Relaxed structures from a DFT study of these cases:
- solid Zr(C16H22Si)Cl2 (C16H22Si has SMILES CC(C)(C)c1c[cH-]c([Si](C)(C)c2ccc[cH-]2)c1); molecular crystal, 4 formula units per primitive cell, an ordered model of a disordered crystal
- gaseous Zr(C16H22Si)Cl2 (C16H22Si has SMILES CC(C)(C)c1c[cH-]c([Si](C)(C)c2ccc[cH-]2)c1); 4 formula units per primitive cell, an ordered model of a disordered crystal

They can include metastable forms, forms that only their symmetry keeps from distorting, and reference structures, such as a clean host or a free molecule. Many lattices were held, and may come from another functional.

The crystal (Zr(C16H22Si)Cl2), relaxed in rev-vdW-DF2 with the lattice free:
{"group": "P2_1/c", "cell": {"a": 9.796, "b": 12.468, "c": 15.371, "beta": 110.85}, "sites": [["C", "4e", 0.0003, 0.725, 0.5807], ["C", "4e", 0.055, 0.5983, 0.1171], ["C", "4e", 0.0992, 0.1091, 0.4198], ["C", "4e", 0.1196, 0.7014, 0.1163], ["C", "4e", 0.135, 0.2181, 0.4444], ["C", "4e", 0.1572, 0.7158, 0.9002], ["C", "4e", 0.1761, 0.6718, 0.4072], ["C", "4e", 0.2196, 0.6778, 0.8351], ["C", "4e", 0.2487, 0.6399, 0.346], ["C", "4e", 0.2797, 0.7336, 0.3019], ["C", "4e", 0.2873, 0.2416, 0.0001], ["C", "4e", 0.2928, 0.1188, 0.0087], ["C", "4e", 0.3276, 0.2102, 0.5987], ["C", "4e", 0.3841, 0.6404, 0.6619], ["C", "4e", 0.3989, 0.2189, 0.458], ["C", "4e", 0.4277, 0.6086, 0.1863], ["Cl", "4e", 0.1367, 0.0774, 0.2157], ["Cl", "4e", 0.14, 0.1351, 0.7614], ["H", "4e", 0.0108, 0.6384, 0.5743], ["H", "4e", 0.1013, 0.6676, 0.9364], ["H", "4e", 0.1136, 0.5236, 0.1423], ["H", "4e", 0.1374, 0.6183, 0.4494], ["H", "4e", 0.1772, 0.044, 0.4286], ["H", "4e", 0.2175, 0.5948, 0.8122], ["H", "4e", 0.2202, 0.09, 0.0445], ["H", "4e", 0.2506, 0.236, 0.6321], ["H", "4e", 0.2611, 0.0803, 0.94], ["H", "4e", 0.275, 0.5575, 0.3342], ["H", "4e", 0.3186, 0.5727, 0.6716], ["H", "4e", 0.3279, 0.1218, 0.5965], ["H", "4e", 0.3749, 0.2488, 0.8875], ["H", "4e", 0.3802, 0.6392, 0.5894], ["H", "4e", 0.3895, 0.5376, 0.2138], ["H", "4e", 0.3988, 0.1305, 0.4536], ["H", "4e", 0.4049, 0.0933, 0.0505], ["H", "4e", 0.4181, 0.5907, 0.1141], ["H", "4e", 0.4381, 0.237, 0.6417], ["H", "4e", 0.4557, 0.1202, 0.2723], ["H", "4e", 0.4903, 0.7441, 0.9977], ["H", "4e", 0.4984, 0.6277, 0.7077], ["Si", "4e", 0.3154, 0.7289, 0.1895], ["Zr", "4e", 0.0094, 0.7089, 0.238]]}

A free molecule (16 C, 2 Cl, 22 H, 1 Si and 1 Zr atoms), relaxed in rev-vdW-DF2:
42
pbc="F F F"
H 0.771 3.445 1.741
H 1.265 2.038 2.713
H 2.424 3.358 2.397
H 4.063 1.667 1.537
H 3.681 0.632 0.143
H 2.926 0.308 1.732
H 1.848 3.845 -0.557
H 2.969 2.639 -1.242
H 3.48 3.653 0.137
H -2.762 -1.03 -3.182
H -2.547 -2.779 -3.419
H -1.394 -1.629 -4.146
H 1.026 -3.102 -2.653
H -0.115 -4.255 -1.919
H 0.964 -3.288 -0.885
H -4.058 -0.598 2.071
H -2.21 -2.197 3.203
H -0.587 2.904 -0.194
H -3.65 -0.597 -0.584
H -0.667 -3.204 1.249
H -1.945 1.123 -1.655
H 1.766 -0.755 -0.333
Cl -2.145 1.746 2.159
Cl 0.62 -0.75 2.707
C 1.606 2.762 1.96
C 3.256 1.1 1.045
C 2.629 3.111 -0.306
C 2.104 2.051 0.689
C -2.011 -1.831 -3.257
C 0.35 -3.264 -1.799
C -3.304 -1.178 1.544
C -2.338 -2.017 2.138
C -0.249 1.897 -0.431
C -3.077 -1.171 0.143
C -1.526 -2.552 1.098
C -0.97 0.95 -1.201
C 0.982 -0.022 -0.517
C 0.973 1.312 -0.008
C -1.981 -2.053 -0.158
C -0.2 -0.259 -1.287
Si -0.949 -1.922 -1.719
Zr -1.021 -0.085 1.044
